Relaxed point defects in In6MoO12 (R-3)

Each is one defect in a periodic cell, named by the atoms that it adds and removes. Nearby atoms may have rearranged, and its site needn't be the most stable one. Unless it was free, the lattice is the bulk crystal's, which may come from another functional.

One interstitial C atom (CIn24Mo4O48), loosely relaxed in r2SCAN:
77
Lattice="-4.754 -8.2342 0 4.754 -8.2342 0 0 -5.4895 11.9346" pbc="T T T"
Mo 0.001 -16.382 0.047
In 1.461 -9.197 0.099
In 0.881 -13.002 0.225
In -2.243 -10.67 0.209
O -0.822 -9.181 0.516
O -1.13 -12.651 0.554
O 1.971 -11.164 0.561
O -4.141 -9.709 1.038
O 1.004 -15.145 1.081
O 3.259 -7.939 1.108
O -0.923 -6.763 1.85
O -0.698 -4.039 1.926
O 1.621 -5.709 1.99
O 1.26 -9.257 2.248
O -2.057 -10.86 2.377
O 0.863 -12.767 2.497
In -1.369 -12.797 2.748
In -0.765 -8.828 2.663
In 2.146 -11.159 2.818
Mo -0.062 -5.431 2.957
In 1.37 -14.719 3.208
In -3.853 -10.219 3.188
In 2.496 -7.878 3.207
O -0.796 -14.701 3.544
O 3.645 -9.843 3.542
O -2.613 -8.409 3.583
O 0.564 -7.138 4.005
O -1.575 -5.447 4.048
O 0.857 -4.245 4.07
O -0.17 -10.206 4.161
O -1.219 -12.459 4.914
O 1.882 -11.355 5.052
O 1.149 -14.869 5.416
O -3.813 -10.046 5.419
O 2.724 -8.089 5.462
Mo -0.012 -11.192 5.637
In -0.84 -14.476 5.807
In 3.512 -10.005 5.772
In -2.508 -8.406 5.835
In 0.843 -7.368 6.133
In 2.531 -13.327 6.162
In -3.383 -11.965 6.166
O -2.744 -13.876 6.579
O 4.018 -11.91 6.581
C -0.883 -9.704 6.598
O -1.121 -6.895 6.576
O 0.631 -12.602 6.937
O 0.452 -9.535 6.979
O -1.409 -10.887 7.201
O -1.096 -17.74 7.904
O -0.714 -15.04 7.907
O 1.544 -16.647 7.951
O -3.564 -12.04 8.415
O 0.871 -7.289 8.417
O 2.768 -13.476 8.474
In -2.559 -13.971 8.796
In 3.926 -11.581 8.774
In -1.329 -7.174 8.788
Mo -0.034 -16.429 8.97
In 0.856 -12.949 9.088
In 1.36 -9.156 9.185
In -2.255 -10.651 9.267
O -1.129 -12.611 9.53
O 1.961 -11.088 9.484
O -0.875 -9.112 9.517
O 0.583 -17.993 10.013
O 0.862 -15.154 10.003
O -1.616 -16.314 10.068
O 3.656 -14.992 10.945
O -3.162 -13.896 10.888
O 4.106 -12.268 10.857
O 0.903 -12.784 11.354
O -1.97 -10.795 11.414
O 1.117 -9.35 11.421
In -1.319 -12.76 11.713
In -0.862 -8.839 11.742
In 2.194 -11.241 11.753

One interstitial C atom (CIn24Mo4O48, charge +1, atomic moments summing to 0.9 μB), loosely relaxed in r2SCAN:
77
Lattice="-4.754 -8.2342 0 4.754 -8.2342 0 0 -5.4895 11.9346" pbc="T T T"
In 0.857 -13.023 0.206
In -2.181 -10.707 0.232
In 1.351 -9.159 0.179
O -0.835 -9.143 0.52
O -1.152 -12.665 0.649
O 1.956 -11.106 0.579
O 3.154 -8.099 0.979
O 0.9 -15.181 1.079
O -4.042 -9.688 1.089
O -1.074 -6.781 1.894
O 1.651 -5.983 1.885
O -0.756 -3.998 1.912
O -1.842 -10.716 2.426
O 0.925 -12.799 2.471
O 1.154 -9.184 2.466
Mo 0.108 -5.407 2.599
In 2.1 -11.133 2.797
In -0.859 -8.837 2.792
In -1.295 -12.671 2.866
In 2.76 -7.984 3.065
In 1.371 -14.725 3.17
In -3.801 -10.267 3.213
O -0.805 -14.611 3.53
O 3.666 -9.905 3.513
O -2.76 -8.402 3.632
O 1.267 -4.154 3.711
O 0.223 -6.803 4.226
O -1.495 -5.42 4.217
C -0.365 -5.751 4.824
O 1.577 -11.136 4.882
O -0.604 -9.474 4.941
O -0.911 -12.281 4.977
O 2.704 -8.026 5.266
O -3.909 -10.184 5.443
O 1.146 -14.844 5.454
In -0.864 -14.428 5.76
In 3.273 -9.987 5.78
In -3.79 -12.25 5.948
In -2.568 -8.622 5.878
Mo -0.045 -10.968 5.985
In 0.893 -7.664 6.32
In 2.387 -13.451 6.409
O -2.746 -13.96 6.511
O 3.692 -11.863 6.605
O -1.155 -7.183 6.586
O 1.195 -9.681 7.026
O 0.621 -12.431 7.099
O -1.394 -10.608 7.126
O -0.827 -17.669 7.81
O -0.655 -14.988 7.912
O 1.66 -16.684 8
O -3.601 -12.055 8.223
O 2.78 -13.547 8.526
O 0.867 -7.274 8.484
In -2.559 -13.92 8.701
In 3.963 -11.579 8.786
In -1.374 -7.274 8.817
Mo -0.051 -16.435 8.957
In -2.297 -10.622 9.124
In 0.853 -12.975 9.189
In 1.319 -9.212 9.186
O -1.167 -12.558 9.487
O 2.056 -11.106 9.514
O -0.826 -9.192 9.528
O 0.575 -18.06 10.005
O 0.947 -15.171 10.018
O -1.569 -16.393 10.064
O -3.129 -13.889 10.84
O 4.147 -12.297 10.856
O -0.891 -6.835 10.902
O 0.844 -12.735 11.367
O -2.005 -10.787 11.396
O 1.137 -9.371 11.478
In -1.35 -12.734 11.694
In 2.311 -11.302 11.678
In -0.894 -8.899 11.694
Mo -4.682 -13.747 11.906

One interstitial C atom (CIn24Mo4O48, charge +3, atomic moments summing to 0.9 μB), loosely relaxed in r2SCAN:
77
Lattice="-4.754 -8.2342 0 4.754 -8.2342 0 0 -5.4895 11.9346" pbc="T T T"
Mo 0.019 -0.038 0.004
In -2.205 -10.728 0.2
In 1.36 -9.15 0.181
In 0.867 -13.141 0.287
O 1.929 -11.15 0.487
O -0.859 -9.162 0.489
O -1.118 -12.644 0.577
O 3.051 -7.954 0.955
O 0.899 -15.263 1.146
O 0.509 -1.519 1.078
O -0.891 -6.809 1.922
O 1.609 -5.669 2.017
O -0.789 -4.068 1.955
O -2.029 -10.775 2.38
O 1.1 -9.302 2.377
O 0.866 -12.836 2.472
In 2.093 -11.177 2.709
In -0.905 -8.901 2.708
In -1.367 -12.72 2.778
In 2.471 -7.784 2.981
Mo -0.078 -5.442 2.976
In -3.909 -10.23 3.178
In 1.316 -14.746 3.253
O 3.538 -9.75 3.488
O -0.881 -14.642 3.641
O -2.737 -8.426 3.635
O 0.79 -4.102 4.035
O 0.828 -6.974 4.106
O -1.529 -5.532 4.137
O -1.151 -12.073 4.844
O -0.452 -9.471 4.813
O 1.611 -11.331 4.885
O -3.969 -10.045 5.435
O 1.081 -14.863 5.477
In 3.386 -10.34 5.51
In -0.757 -13.952 5.716
In -2.679 -8.507 5.896
O 2.99 -8.164 5.917
Mo -0.007 -10.771 5.957
In -3.334 -11.94 6.101
In 0.775 -7.349 6.128
In 2.476 -13.454 6.199
O -2.687 -13.874 6.549
O 3.929 -12 6.598
O -1.222 -7.182 6.555
O 0.509 -12.542 6.945
O -1.573 -10.682 6.974
O 0.99 -9.722 7.049
C -1.201 -16.407 7.076
O -0.768 -15.352 7.646
O -1.009 -17.531 7.682
O 1.709 -16.808 8.089
O 0.838 -7.301 8.326
O 2.71 -13.6 8.419
O -3.577 -12.039 8.354
In -2.657 -13.968 8.804
In 3.936 -11.859 8.815
In -1.363 -7.311 8.774
In 0.874 -12.833 9.1
In -2.181 -10.675 9.113
Mo 0.132 -16.532 9.282
In 1.339 -9.165 9.263
O -1.159 -12.674 9.429
O 2.108 -11.074 9.45
O -0.785 -9.214 9.552
O 0.489 -18.125 10.035
O -1.682 -16.244 10.007
O 0.886 -15.059 9.963
O -3.185 -13.894 10.891
O 4.134 -12.283 10.897
O -0.984 -6.803 10.876
O 0.835 -12.728 11.301
O -2.037 -10.839 11.352
O 1.131 -9.39 11.468
In -1.312 -12.744 11.7
In 2.255 -11.311 11.798
In -0.877 -8.921 11.76
